Relaxed structures from a DFT study of Co on Al's site at the 1/2⟨110⟩ edge dislocation in Al (Fm-3m)

They can include metastable forms and reference structures, such as a clean host or a free molecule. Learned potentials proposed many of the starting structures, and made any amorphous part.

The defect in the dipole's cell (Al743Co), relaxed in PBEsol with the first 506 atoms held:
744
Lattice="44.2214 0 0 0.0733 27.8419 2.4589 0 0 9.8355" pbc="T T T"
Al 5.705 1.381 0.748
Al 17.616 1.38 0.744
Al 8.663 1.494 0.717
Al 11.652 1.538 0.703
Al 14.649 1.497 0.713
Al 38.201 0.826 0.834
Al 41.128 0.952 0.814
Al 23.516 1.069 0.798
Al 44.054 1.094 0.795
Al 2.763 1.239 0.775
Al 20.571 1.227 0.774
Al 29.549 7.71 0.784
Al 32.38 7.662 0.786
Al 35.214 7.672 0.785
Al 38.047 7.735 0.78
Al 26.724 7.805 0.781
Al 40.875 7.838 0.775
Al 23.913 7.932 0.781
Al 43.688 7.966 0.775
Al 2.254 8.104 0.787
Al 21.132 8.079 0.795
Al 18.395 8.247 0.841
Al 4.997 8.258 0.827
Al 7.69 8.405 0.917
Al 15.707 8.394 0.939
Al 10.361 8.413 1.019
Al 13.035 8.398 1.031
Al 7.086 3.719 1.524
Al 16.238 3.718 1.517
Al 10.112 3.793 1.476
Al 13.195 3.79 1.47
Al 33.798 3.027 1.644
Al 27.994 3.139 1.628
Al 30.898 3.052 1.641
Al 36.697 3.073 1.636
Al 39.597 3.172 1.621
Al 25.085 3.265 1.61
Al 42.499 3.298 1.605
Al 1.188 3.435 1.587
Al 22.164 3.411 1.589
Al 4.118 3.578 1.564
Al 19.221 3.568 1.561
Al 39.405 10.11 1.591
Al 42.198 10.234 1.595
Al 0.751 10.38 1.605
Al 22.637 10.352 1.61
Al 3.505 10.539 1.625
Al 19.889 10.521 1.634
Al 0.529 17.454 1.637
Al 3.306 17.599 1.646
Al 6.101 17.719 1.649
Al 17.312 17.719 1.646
Al 8.904 17.8 1.65
Al 11.71 17.828 1.65
Al 14.514 17.8 1.649
Al 6.241 10.697 1.658
Al 17.155 10.689 1.668
Al 8.977 10.79 1.696
Al 11.7 10.8 1.716
Al 14.421 10.78 1.704
Al 11.655 6.036 2.095
Al 8.524 6.027 2.199
Al 14.783 6.018 2.173
Al 5.454 5.922 2.335
Al 17.883 5.912 2.322
Al 32.364 5.342 2.441
Al 29.497 5.393 2.436
Al 35.23 5.352 2.439
Al 38.097 5.42 2.431
Al 26.625 5.492 2.425
Al 40.967 5.527 2.42
Al 23.745 5.62 2.411
Al 43.842 5.652 2.407
Al 2.512 5.784 2.388
Al 20.845 5.761 2.386
Al 40.745 12.508 2.413
Al 43.51 12.657 2.426
Al 2.047 12.819 2.445
Al 21.346 12.799 2.448
Al 1.468 26.739 2.443
Al 22.008 26.727 2.445
Al 4.394 26.88 2.424
Al 19.069 26.879 2.423
Al 7.321 27.003 2.404
Al 16.133 27.007 2.401
Al 4.802 12.976 2.467
Al 18.598 12.964 2.473
Al 7.563 13.094 2.491
Al 10.326 13.146 2.512
Al 13.083 13.143 2.515
Al 15.841 13.085 2.497
Al 43.249 19.729 2.456
Al 1.818 19.867 2.466
Al 4.633 19.992 2.464
Al 18.784 19.995 2.46
Al 7.463 20.091 2.46
Al 10.297 20.148 2.455
Al 13.13 20.15 2.454
Al 15.961 20.096 2.456
Al 42.76 26.595 2.463
Al 22.045 1.147 3.245
Al 1.297 1.166 3.244
Al 4.233 1.311 3.221
Al 19.095 1.305 3.219
Al 7.181 1.444 3.191
Al 16.135 1.446 3.186
Al 10.153 1.526 3.166
Al 13.155 1.528 3.164
Al 30.964 7.679 3.245
Al 33.797 7.66 3.245
Al 36.631 7.697 3.241
Al 28.135 7.753 3.241
Al 39.463 7.782 3.236
Al 25.316 7.866 3.239
Al 42.284 7.9 3.233
Al 0.865 8.034 3.237
Al 22.517 8.003 3.244
Al 42.077 14.936 3.246
Al 39.665 0.886 3.283
Al 24.986 0.992 3.268
Al 42.591 1.023 3.263
Al 3.632 8.179 3.261
Al 19.757 8.16 3.271
Al 6.349 8.34 3.325
Al 17.047 8.333 3.343
Al 0.611 15.098 3.266
Al 20.027 15.244 3.281
Al 3.373 15.255 3.282
Al 6.145 15.385 3.292
Al 17.263 15.379 3.293
Al 8.927 15.467 3.3
Al 11.709 15.494 3.305
Al 14.488 15.464 3.302
Al 0.233 22.114 3.297
Al 3.112 22.243 3.283
Al 5.983 22.359 3.272
Al 8.851 22.444 3.263
Al 14.583 22.448 3.261
Al 17.453 22.364 3.269
Al 11.717 22.477 3.258
Al 9.027 8.428 3.433
Al 11.697 8.394 3.499
Al 14.37 8.41 3.452
Al 11.652 3.796 3.923
Al 2.65 3.506 4.036
Al 20.697 3.488 4.035
Al 17.735 3.647 4
Al 5.596 3.651 4.005
Al 8.59 3.769 3.958
Al 14.726 3.768 3.95
Al 38.005 10.061 4.05
Al 32.348 3.03 4.102
Al 35.247 3.042 4.1
Al 29.447 3.089 4.094
Al 38.147 3.118 4.088
Al 26.541 3.199 4.078
Al 41.047 3.233 4.072
Al 23.627 3.337 4.059
Al 43.952 3.366 4.055
Al 40.803 10.168 4.051
Al 24.019 10.274 4.062
Al 43.587 10.305 4.057
Al 21.261 10.434 4.079
Al 2.13 10.458 4.072
Al 4.874 10.62 4.099
Al 18.521 10.609 4.109
Al 15.787 10.747 4.146
Al 7.609 10.757 4.136
Al 43.371 17.377 4.088
Al 1.915 17.529 4.102
Al 4.702 17.663 4.107
Al 18.706 17.662 4.103
Al 7.502 17.765 4.108
Al 10.307 17.821 4.109
Al 13.113 17.821 4.108
Al 15.914 17.766 4.107
Al 42.873 24.327 4.119
Al 1.567 24.467 4.101
Al 4.472 24.598 4.084
Al 18.979 24.6 4.082
Al 7.372 24.71 4.068
Al 16.072 24.715 4.065
Al 10.271 24.779 4.057
Al 13.17 24.782 4.056
Al 10.341 10.801 4.169
Al 13.059 10.794 4.173
Al 10.096 6.039 4.586
Al 13.213 6.032 4.57
Al 6.968 5.985 4.738
Al 16.353 5.978 4.715
Al 19.376 5.836 4.822
Al 3.973 5.853 4.828
Al 11.724 27.094 4.846
Al 33.797 5.339 4.899
Al 28.062 5.438 4.89
Al 30.931 5.361 4.898
Al 36.663 5.38 4.894
Al 39.532 5.47 4.885
Al 25.187 5.554 4.878
Al 42.403 5.588 4.873
Al 1.063 5.718 4.858
Al 22.299 5.689 4.859
Al 42.129 12.58 4.878
Al 0.669 12.738 4.894
Al 3.424 12.899 4.914
Al 19.973 12.884 4.919
Al 6.181 13.042 4.938
Al 17.221 13.032 4.944
Al 0.419 19.799 4.922
Al 3.223 19.931 4.925
Al 6.047 20.046 4.921
Al 17.374 20.05 4.917
Al 8.88 20.126 4.916
Al 14.546 20.129 4.914
Al 11.713 20.156 4.913
Al 41.292 26.522 4.933
Al 44.226 26.667 4.911
Al 2.931 26.811 4.892
Al 20.538 26.804 4.893
Al 5.857 26.946 4.872
Al 17.601 26.947 4.871
Al 8.787 27.05 4.854
Al 14.664 27.054 4.852
Al 8.945 13.128 4.961
Al 14.462 13.121 4.967
Al 11.705 13.151 4.976
Al 8.663 1.494 5.635
Al 11.652 1.538 5.621
Al 14.649 1.497 5.631
Al 41.128 0.952 5.732
Al 23.516 1.069 5.716
Al 44.054 1.094 5.713
Al 2.763 1.239 5.692
Al 20.571 1.227 5.692
Al 5.705 1.381 5.666
Al 17.616 1.38 5.662
Al 29.549 7.71 5.702
Al 32.38 7.662 5.704
Al 35.214 7.672 5.702
Al 38.047 7.735 5.698
Al 26.724 7.805 5.698
Al 40.875 7.838 5.693
Al 23.913 7.932 5.698
Al 43.688 7.966 5.693
Al 2.254 8.104 5.704
Al 21.132 8.079 5.712
Al 4.997 8.258 5.745
Al 43.454 15.017 5.716
Al 1.99 15.178 5.734
Al 4.758 15.325 5.746
Al 18.647 15.317 5.747
Al 1.674 22.179 5.749
Al 4.548 22.304 5.736
Al 18.89 22.308 5.734
Al 7.418 22.407 5.726
Al 16.018 22.412 5.723
Al 10.284 22.468 5.719
Al 13.15 22.47 5.718
Al 38.201 0.826 5.752
Al 18.395 8.247 5.759
Al 7.69 8.405 5.835
Al 7.536 15.433 5.756
Al 15.876 15.428 5.757
Al 10.318 15.488 5.762
Al 13.099 15.486 5.763
Al 43.008 22.048 5.767
Al 10.361 8.413 5.937
Al 13.035 8.397 5.948
Al 15.707 8.394 5.856
Al 7.086 3.719 6.442
Al 16.238 3.718 6.435
Al 10.112 3.792 6.393
Al 13.195 3.789 6.388
Al 27.994 3.139 6.546
Al 39.597 3.172 6.539
Al 25.085 3.265 6.528
Al 42.499 3.298 6.522
Al 1.188 3.435 6.505
Al 22.164 3.411 6.507
Al 4.118 3.578 6.481
Al 19.221 3.568 6.479
Al 39.405 10.11 6.509
Al 42.198 10.234 6.512
Al 0.751 10.38 6.522
Al 22.637 10.352 6.528
Al 3.505 10.539 6.543
Al 20.435 24.532 6.55
Al 5.922 24.658 6.534
Al 17.525 24.662 6.532
Al 8.822 24.752 6.52
Al 11.72 24.79 6.514
Al 14.621 24.756 6.518
Al 33.798 3.027 6.561
Al 30.898 3.052 6.558
Al 36.697 3.073 6.554
Al 19.889 10.521 6.552
Al 6.241 10.697 6.576
Al 17.155 10.689 6.586
Al 8.977 10.79 6.614
Al 11.7 10.8 6.634
Al 14.421 10.78 6.622
Al 0.529 17.454 6.555
Al 3.306 17.599 6.564
Al 6.101 17.719 6.567
Al 17.312 17.719 6.564
Al 8.904 17.8 6.567
Al 11.71 17.828 6.567
Al 14.514 17.8 6.566
Al 41.407 24.255 6.591
Al 0.112 24.398 6.568
Al 3.02 24.534 6.551
Al 11.655 6.036 7.013
Al 8.525 6.027 7.116
Al 14.782 6.018 7.09
Al 17.883 5.912 7.24
Al 38.097 5.42 7.349
Al 26.625 5.492 7.343
Al 40.967 5.527 7.338
Al 23.745 5.62 7.328
Al 43.842 5.652 7.325
Al 2.512 5.784 7.306
Al 20.845 5.761 7.304
Al 5.454 5.922 7.253
Al 40.745 12.508 7.331
Al 43.51 12.657 7.344
Al 4.394 26.88 7.342
Al 19.069 26.879 7.341
Al 7.321 27.003 7.321
Al 16.133 27.007 7.319
Al 10.255 27.081 7.307
Al 13.195 27.084 7.307
Al 32.364 5.342 7.358
Al 29.497 5.393 7.354
Al 35.23 5.352 7.356
Al 2.047 12.819 7.362
Al 21.346 12.799 7.365
Al 4.802 12.976 7.385
Al 18.598 12.964 7.391
Al 7.563 13.094 7.408
Al 10.326 13.146 7.43
Al 13.083 13.143 7.433
Al 15.841 13.085 7.415
Al 43.249 19.729 7.374
Al 1.818 19.867 7.383
Al 4.633 19.992 7.382
Al 18.784 19.995 7.377
Al 7.463 20.091 7.377
Al 10.297 20.148 7.373
Al 13.13 20.15 7.372
Al 15.961 20.096 7.374
Al 42.76 26.595 7.38
Al 1.468 26.739 7.361
Al 22.008 26.727 7.363
Al 4.233 1.311 8.139
Al 19.095 1.305 8.136
Al 7.181 1.444 8.108
Al 16.135 1.446 8.104
Al 10.153 1.526 8.083
Al 13.154 1.528 8.081
Al 39.665 0.886 8.2
Al 24.986 0.992 8.185
Al 42.591 1.023 8.18
Al 22.045 1.147 8.163
Al 1.297 1.166 8.161
Al 30.964 7.68 8.162
Al 33.797 7.66 8.162
Al 36.631 7.697 8.159
Al 28.135 7.753 8.158
Al 39.463 7.782 8.153
Al 25.316 7.866 8.156
Al 42.284 7.9 8.15
Al 0.865 8.034 8.155
Al 22.518 8.003 8.161
Al 3.632 8.179 8.178
Al 19.757 8.159 8.188
Al 6.349 8.34 8.242
Al 42.077 14.936 8.164
Al 0.611 15.098 8.184
Al 20.027 15.244 8.198
Al 3.373 15.255 8.199
Al 6.145 15.385 8.21
Al 17.263 15.379 8.211
Al 8.927 15.467 8.218
Al 11.709 15.494 8.223
Al 14.488 15.464 8.22
Al 0.233 22.114 8.215
Al 3.112 22.243 8.201
Al 5.983 22.359 8.19
Al 8.851 22.444 8.18
Al 14.583 22.448 8.178
Al 17.453 22.364 8.187
Al 11.717 22.477 8.176
Al 17.047 8.334 8.26
Al 9.026 8.428 8.35
Al 11.697 8.394 8.416
Al 14.37 8.41 8.369
Al 11.652 3.796 8.841
Al 17.735 3.647 8.917
Al 5.597 3.651 8.922
Al 8.59 3.769 8.875
Al 14.726 3.768 8.867
Al 32.348 3.03 9.02
Al 35.247 3.042 9.017
Al 29.447 3.089 9.011
Al 38.147 3.118 9.005
Al 26.541 3.199 8.996
Al 41.047 3.233 8.989
Al 23.627 3.337 8.976
Al 43.952 3.366 8.972
Al 2.649 3.506 8.953
Al 20.697 3.488 8.953
Al 38.005 10.061 8.967
Al 40.803 10.168 8.969
Al 24.019 10.274 8.979
Al 43.587 10.305 8.975
Al 21.261 10.434 8.996
Al 2.13 10.458 8.99
Al 4.874 10.62 9.017
Al 18.522 10.609 9.026
Al 43.371 17.377 9.005
Al 1.915 17.529 9.019
Al 4.702 17.663 9.024
Al 18.706 17.662 9.021
Al 7.502 17.765 9.025
Al 10.307 17.821 9.026
Al 13.113 17.821 9.025
Al 15.914 17.766 9.024
Al 42.874 24.327 9.037
Al 1.567 24.467 9.018
Al 4.472 24.598 9.001
Al 18.979 24.6 8.999
Al 7.372 24.71 8.985
Al 16.072 24.715 8.983
Al 10.271 24.779 8.975
Al 13.17 24.782 8.974
Al 15.787 10.747 9.063
Al 7.609 10.757 9.053
Al 10.341 10.801 9.086
Al 13.059 10.794 9.09
Al 10.095 6.039 9.503
Al 13.213 6.032 9.488
Al 16.352 5.978 9.631
Al 19.376 5.836 9.739
Al 3.973 5.853 9.745
Al 6.968 5.985 9.654
Al 33.797 5.339 9.816
Al 28.062 5.438 9.807
Al 30.931 5.361 9.815
Al 36.663 5.38 9.811
Al 39.532 5.47 9.802
Al 25.187 5.554 9.795
Al 42.403 5.588 9.79
Al 1.063 5.718 9.775
Al 22.299 5.689 9.777
Al 42.129 12.58 9.795
Al 0.669 12.738 9.811
Al 3.424 12.899 9.832
Al 19.973 12.884 9.837
Al 0.419 19.799 9.839
Al 3.223 19.932 9.842
Al 6.047 20.046 9.838
Al 17.374 20.05 9.834
Al 8.88 20.126 9.833
Al 14.546 20.129 9.831
Al 11.713 20.156 9.83
Al 44.226 26.667 9.828
Al 2.931 26.811 9.81
Al 20.538 26.804 9.81
Al 5.857 26.946 9.79
Al 17.601 26.948 9.788
Al 8.787 27.05 9.771
Al 11.724 27.094 9.764
Al 14.664 27.054 9.77
Al 6.181 13.042 9.855
Al 17.221 13.032 9.861
Al 8.945 13.128 9.878
Al 14.462 13.122 9.884
Al 11.705 13.151 9.893
Al 41.292 26.522 9.85
Al 43.454 15.017 10.633
Al 7.418 22.407 10.643
Al 16.018 22.412 10.64
Al 10.284 22.468 10.636
Al 13.15 22.47 10.635
Al 1.99 15.178 10.651
Al 4.758 15.325 10.664
Al 18.647 15.317 10.664
Al 7.536 15.433 10.673
Al 15.876 15.428 10.674
Al 10.318 15.488 10.68
Al 13.099 15.486 10.681
Al 43.008 22.048 10.684
Al 1.674 22.179 10.666
Al 4.548 22.304 10.654
Al 18.89 22.308 10.651
Al 17.525 24.662 11.449
Al 8.822 24.751 11.437
Al 11.72 24.79 11.431
Al 14.621 24.756 11.435
Al 41.407 24.255 11.508
Al 0.112 24.398 11.485
Al 3.02 24.534 11.468
Al 20.435 24.532 11.468
Al 5.922 24.658 11.452
Al 10.255 27.081 12.225
Al 13.195 27.084 12.224
Al 32.324 0.714 0.844
Al 35.254 0.725 0.843
Al 29.394 0.791 0.829
Al 26.459 0.917 0.813
Al 31.101 17.065 1.522
Al 30.99 10.008 1.593
Al 33.796 9.986 1.594
Al 36.603 10.023 1.591
Al 28.192 10.086 1.597
Al 25.407 10.207 1.6
Al 33.824 16.987 1.551
Al 36.528 17.03 1.56
Al 28.333 17.092 1.609
Al 39.256 17.144 1.589
Al 25.624 17.292 1.629
Al 41.994 17.301 1.618
Al 22.878 17.452 1.638
Al 20.103 17.597 1.644
Al 32.437 19.432 2.118
Al 35.101 19.39 2.214
Al 29.832 19.325 2.313
Al 37.783 19.428 2.335
Al 32.404 12.324 2.399
Al 35.187 12.329 2.402
Al 29.628 12.381 2.406
Al 37.97 12.393 2.406
Al 26.856 12.49 2.42
Al 24.098 12.638 2.432
Al 27.171 19.558 2.431
Al 40.491 19.582 2.421
Al 24.408 19.725 2.459
Al 21.61 19.863 2.464
Al 33.84 26.235 2.514
Al 30.872 26.287 2.506
Al 36.853 26.329 2.511
Al 27.92 26.404 2.473
Al 39.816 26.45 2.484
Al 24.951 26.571 2.464
Al 31.044 14.683 3.208
Al 33.805 14.651 3.201
Al 36.565 14.689 3.208
Al 28.283 14.771 3.239
Al 39.324 14.79 3.225
Al 30.86 0.743 3.298
Al 33.789 0.708 3.305
Al 36.727 0.768 3.297
Al 27.925 0.853 3.28
Al 25.533 14.924 3.254
Al 22.785 15.088 3.269
Al 26.128 21.957 3.313
Al 41.549 21.981 3.324
Al 23.21 22.106 3.297
Al 20.327 22.241 3.281
Al 29.153 21.774 3.374
Al 38.561 21.844 3.395
Al 32.262 21.739 3.553
Al 35.451 21.762 3.559
Al 32.453 17.019 3.969
Al 35.169 17.005 4.01
Al 29.726 17.057 4.018
Al 37.893 17.073 4.034
Al 29.591 10.043 4.055
Al 32.392 9.991 4.053
Al 35.199 9.997 4.051
Al 26.798 10.141 4.058
Al 26.996 17.209 4.085
Al 40.627 17.218 4.063
Al 24.256 17.372 4.095
Al 21.49 17.524 4.1
Al 27.785 24.145 4.119
Al 39.925 24.183 4.142
Al 24.814 24.311 4.116
Al 21.89 24.458 4.1
Al 30.77 24.009 4.175
Al 33.85 23.973 4.2
Al 36.929 24.051 4.186
Al 33.805 19.416 4.64
Al 31.157 19.369 4.719
Al 36.466 19.384 4.743
Al 39.145 19.497 4.846
Al 31.014 12.347 4.865
Al 33.794 12.316 4.862
Al 28.241 12.427 4.876
Al 36.579 12.354 4.863
Al 39.359 12.446 4.869
Al 25.478 12.565 4.885
Al 22.724 12.721 4.899
Al 28.511 19.481 4.904
Al 25.785 19.649 4.915
Al 41.867 19.657 4.902
Al 23.007 19.794 4.924
Al 20.201 19.93 4.922
Al 29.387 26.352 4.949
Al 26.43 26.494 4.923
Al 23.476 26.65 4.912
Al 32.356 26.25 4.978
Al 35.351 26.272 4.975
Al 38.337 26.384 4.957
Al 26.454 0.922 5.734
Al 29.661 14.72 5.686
Al 32.422 14.659 5.66
Al 35.184 14.662 5.656
Al 37.944 14.736 5.676
Al 26.913 14.86 5.706
Al 40.701 14.861 5.694
Al 24.164 15.013 5.722
Al 21.41 15.169 5.734
Al 21.764 22.174 5.748
Al 32.326 0.718 5.763
Al 35.259 0.726 5.762
Al 29.391 0.793 5.75
Al 27.575 21.907 5.778
Al 40.073 21.914 5.808
Al 24.654 22.04 5.762
Al 30.646 21.748 5.945
Al 37.019 21.794 5.936
Al 33.813 21.739 6.073
Al 31.086 17.013 6.442
Al 30.99 10.011 6.513
Al 33.794 9.991 6.513
Al 36.602 10.023 6.51
Al 28.194 10.091 6.516
Al 25.407 10.208 6.518
Al 33.801 16.983 6.464
Al 36.517 17.035 6.483
Al 39.256 17.141 6.509
Al 28.388 17.154 6.541
Al 41.995 17.299 6.537
Al 25.649 17.305 6.555
Al 22.882 17.45 6.557
Al 20.105 17.596 6.563
Al 29.255 24.092 6.603
Al 38.438 24.114 6.619
Al 26.281 24.248 6.577
Al 23.346 24.388 6.568
Al 32.282 23.97 6.659
Al 35.388 23.994 6.662
Al 32.489 19.319 7.141
Al 35.121 19.398 7.155
Al 32.401 12.333 7.323
Al 35.183 12.335 7.322
Al 29.631 12.389 7.332
Al 37.968 12.398 7.325
Al 26.86 12.5 7.339
Al 24.1 12.643 7.35
Al 37.793 19.427 7.261
Al 40.495 19.58 7.34
Al 29.933 19.441 7.431
Al 27.203 19.595 7.372
Al 24.42 19.724 7.38
Al 21.613 19.862 7.384
Al 33.849 26.244 7.438
Al 30.868 26.289 7.433
Al 36.846 26.319 7.425
Al 27.901 26.425 7.401
Al 39.815 26.452 7.403
Al 24.948 26.575 7.378
Al 31.045 14.734 8.139
Al 33.797 14.664 8.119
Al 36.556 14.701 8.125
Al 39.322 14.794 8.144
Al 30.861 0.748 8.215
Al 33.788 0.705 8.221
Al 27.928 0.847 8.2
Al 36.723 0.765 8.215
Al 28.289 14.79 8.155
Al 25.541 14.937 8.17
Al 22.786 15.09 8.186
Al 26.1 21.981 8.231
Al 41.55 21.981 8.24
Al 23.207 22.105 8.214
Al 20.327 22.24 8.199
Al 29.014 21.862 8.269
Al 38.572 21.85 8.314
Al 32.119 21.608 8.478
Al 35.422 21.768 8.47
Al 35.13 17.028 8.932
Al 32.417 17.092 8.939
Al 29.593 10.043 8.974
Al 32.39 9.992 8.972
Al 35.198 10 8.969
Al 26.799 10.146 8.974
Al 29.748 17.134 8.984
Al 37.878 17.081 8.95
Al 27.024 17.233 9.003
Al 40.62 17.22 8.983
Al 24.266 17.377 9.009
Al 21.495 17.524 9.018
Al 24.81 24.317 9.035
Al 21.889 24.458 9.018
Al 33.8 23.944 9.112
Al 30.768 23.953 9.093
Al 36.931 24.048 9.095
Al 27.754 24.176 9.066
Al 39.926 24.185 9.063
Al 33.656 19.45 9.58
Al 36.408 19.393 9.651
Al 33.792 12.322 9.779
Al 28.245 12.434 9.791
Al 31.016 12.37 9.781
Al 36.578 12.355 9.779
Al 39.359 12.447 9.785
Al 25.476 12.56 9.799
Al 22.723 12.72 9.816
Co 31.125 19.138 9.804
Al 28.633 19.528 9.786
Al 39.118 19.503 9.764
Al 25.824 19.656 9.826
Al 41.859 19.658 9.82
Al 23.022 19.794 9.84
Al 20.203 19.93 9.839
Al 23.475 26.651 9.831
Al 32.35 26.241 9.893
Al 29.398 26.338 9.873
Al 35.34 26.26 9.887
Al 38.332 26.383 9.873
Al 26.421 26.501 9.853
Al 32.424 14.696 10.574
Al 35.184 14.663 10.576
Al 37.942 14.736 10.592
Al 26.904 14.837 10.617
Al 29.667 14.756 10.597
Al 40.7 14.862 10.612
Al 24.162 15.007 10.636
Al 21.409 15.169 10.652
Al 27.6 21.891 10.721
Al 40.076 21.912 10.726
Al 24.658 22.036 10.682
Al 21.767 22.174 10.665
Al 30.65 21.543 10.759
Al 37.019 21.79 10.838
Al 33.918 21.784 10.965
Al 29.3 24.029 11.515
Al 38.434 24.109 11.538
Al 26.289 24.233 11.507
Al 23.35 24.385 11.484
Al 32.26 23.933 11.552
Al 35.418 24.02 11.578
